Relaxed crystal structures

Cr2VO5 (Cm), relaxed in r2SCAN+U:
{"group": "Cm", "cell": {"a": 5.068, "b": 2.995, "c": 11.585, "beta": 97.29}, "sites": [["Cr", "2a", 0, 0, 0], ["Cr", "2a", 0.3983, 0, 0.2255], ["V", "2a", 0.1875, 0, 0.6122], ["O", "2a", 0.0837, 0, 0.298], ["O", "2a", 0.3146, 0, 0.9274], ["O", "2a", 0.4988, 0, 0.5308], ["O", "2a", 0.6991, 0, 0.1126], ["O", "2a", 0.8995, 0, 0.6934]]}

Cr2VO5 (P2/c), relaxed in r2SCAN+U:
{"group": "P2/c", "cell": {"a": 9.835, "b": 5.016, "c": 6.998, "beta": 111.55}, "sites": [["Cr", "2a", 0, 0, 0], ["Cr", "2b", 0.5, 0.5, 0], ["V", "4g", 0.1352, 0.4973, 0.2221], ["Cr", "4g", 0.6236, 0.9993, 0.2114], ["O", "2e", 0, 0.7975, 0.25], ["O", "2f", 0.5, 0.3017, 0.25], ["O", "4g", 0.0842, 0.6555, 0.9465], ["O", "4g", 0.5804, 0.1606, 0.9431], ["O", "4g", 0.1873, 0.1665, 0.1591], ["O", "4g", 0.6931, 0.6547, 0.1587]]}

Cr2VO5 (P21/c), relaxed in r2SCAN+U:
{"group": "P2_1/c", "cell": {"a": 9.347, "b": 4.95, "c": 7.262, "beta": 111.87}, "sites": [["Cr", "4e", 0.0317, 0.7505, 0.1059], ["Cr", "4e", 0.268, 0.7474, 0.4934], ["V", "4e", 0.3585, 0.2366, 0.7389], ["O", "4e", 0.0544, 0.9005, 0.8631], ["O", "4e", 0.1581, 0.4435, 0.0561], ["O", "4e", 0.2463, 0.9137, 0.2352], ["O", "4e", 0.3465, 0.3949, 0.4544], ["O", "4e", 0.4518, 0.9297, 0.6636]]}

Cr2VO5 (C2/c), relaxed in r2SCAN+U:
{"group": "C2/c", "cell": {"a": 60.697, "b": 4.847, "c": 5.351, "beta": 93.89}, "sites": [["V", "4c", 0.25, 0.25, 0], ["V", "8f", 0.2894, 0.2381, 0.3472], ["V", "8f", 0.3287, 0.2679, 0.6396], ["Cr", "8f", 0.3671, 0.2513, 0.9976], ["Cr", "8f", 0.3906, 0.7503, 0.1012], ["Cr", "8f", 0.4275, 0.7505, 0.4731], ["Cr", "8f", 0.4513, 0.2494, 0.5761], ["Cr", "8f", 0.4881, 0.2505, 0.9485], ["O", "8f", 0.2607, 0.4289, 0.2891], ["O", "8f", 0.2783, 0.9468, 0.5125], ["O", "8f", 0.3, 0.4381, 0.6299], ["O", "8f", 0.3187, 0.9233, 0.8586], ["O", "8f", 0.3382, 0.418, 0.9518], ["O", "8f", 0.3597, 0.8992, 0.1547], ["O", "8f", 0.3792, 0.4403, 0.299], ["O", "8f", 0.3974, 0.9022, 0.4451], ["O", "8f", 0.4208, 0.4002, 0.6286], ["O", "8f", 0.4394, 0.9397, 0.7746], ["O", "8f", 0.4579, 0.4007, 0.9205], ["O", "8f", 0.4814, 0.9006, 0.1041], ["O", "4e", 0.5, 0.4397, 0.25]]}

Cr2VO5 (P21/c), relaxed in r2SCAN+U:
{"group": "P2_1/c", "cell": {"a": 18.783, "b": 4.942, "c": 7.269, "beta": 112.05}, "sites": [["Cr", "4e", 0.0169, 0.7501, 0.1097], ["Cr", "4e", 0.1376, 0.7519, 0.5017], ["Cr", "4e", 0.1705, 0.2521, 0.7168], ["Cr", "4e", 0.2867, 0.2451, 0.1022], ["V", "4e", 0.3341, 0.7322, 0.3501], ["V", "4e", 0.4724, 0.2705, 0.862], ["O", "4e", 0.0302, 0.9022, 0.8691], ["O", "4e", 0.077, 0.443, 0.0552], ["O", "4e", 0.1237, 0.9032, 0.2413], ["O", "4e", 0.1805, 0.4014, 0.4719], ["O", "4e", 0.233, 0.9438, 0.6666], ["O", "4e", 0.2771, 0.4166, 0.8458], ["O", "4e", 0.3272, 0.8937, 0.0659], ["O", "4e", 0.3777, 0.4234, 0.2735], ["O", "4e", 0.4311, 0.918, 0.4475], ["O", "4e", 0.4798, 0.4143, 0.6527]]}

Cr2VO5 (P2/c), relaxed in r2SCAN+U:
{"group": "P2/c", "cell": {"a": 6.974, "b": 5.002, "c": 9.758, "beta": 110.09}, "sites": [["Cr", "4g", 0.7513, 0.7482, 0.7532], ["V", "4g", 0.6603, 0.2449, 0.886], ["Cr", "4g", 0.1609, 0.7518, 0.3716], ["O", "2f", 0.5, 0.548, 0.75], ["O", "2e", 0, 0.0569, 0.25], ["O", "4g", 0.8819, 0.4012, 0.8334], ["O", "4g", 0.3932, 0.913, 0.3323], ["O", "4g", 0.7815, 0.9138, 0.9405], ["O", "4g", 0.2812, 0.4055, 0.442]]}

Cr2VO5 (P-1), relaxed in r2SCAN+U:
{"group": "P-1", "cell": {"a": 9.336, "b": 4.955, "c": 7.244, "alpha": 89.64, "beta": 111.43, "gamma": 90.57}, "sites": [["Cr", "2i", 0.0312, 0.7496, 0.1059], ["Cr", "2i", 0.0308, 0.7507, 0.6051], ["V", "2i", 0.2809, 0.7441, 0.4916], ["Cr", "2i", 0.2676, 0.7582, 0.9901], ["V", "2i", 0.3556, 0.2501, 0.7294], ["Cr", "2i", 0.3541, 0.2621, 0.2146], ["O", "2i", 0.0535, 0.9018, 0.8627], ["O", "2i", 0.0588, 0.6026, 0.3674], ["O", "2i", 0.1565, 0.4455, 0.0547], ["O", "2i", 0.1562, 0.0552, 0.5536], ["O", "2i", 0.2469, 0.9081, 0.2339], ["O", "2i", 0.2446, 0.5848, 0.7322], ["O", "2i", 0.347, 0.41, 0.4614], ["O", "2i", 0.349, 0.1073, 0.9559], ["O", "2i", 0.444, 0.9237, 0.6497], ["O", "2i", 0.4519, 0.5845, 0.1566]]}

Cr2VO5 (P-1), relaxed in r2SCAN:
{"group": "P-1", "cell": {"a": 5.513, "b": 5.51, "c": 6.958, "alpha": 108.57, "beta": 109.31, "gamma": 53.99}, "sites": [["Cr", "1a", 0, 0, 0], ["Cr", "1b", 0, 0, 0.5], ["V", "2i", 0.639, 0.6312, 0.2186], ["Cr", "2i", 0.6241, 0.6243, 0.7157], ["O", "2i", 0.1996, 0.8038, 0.2533], ["O", "2i", 0.4294, 0.7439, 0.9529], ["O", "2i", 0.7375, 0.4226, 0.4393], ["O", "2i", 0.0225, 0.3543, 0.1578], ["O", "2i", 0.6543, 0.9632, 0.341]]}
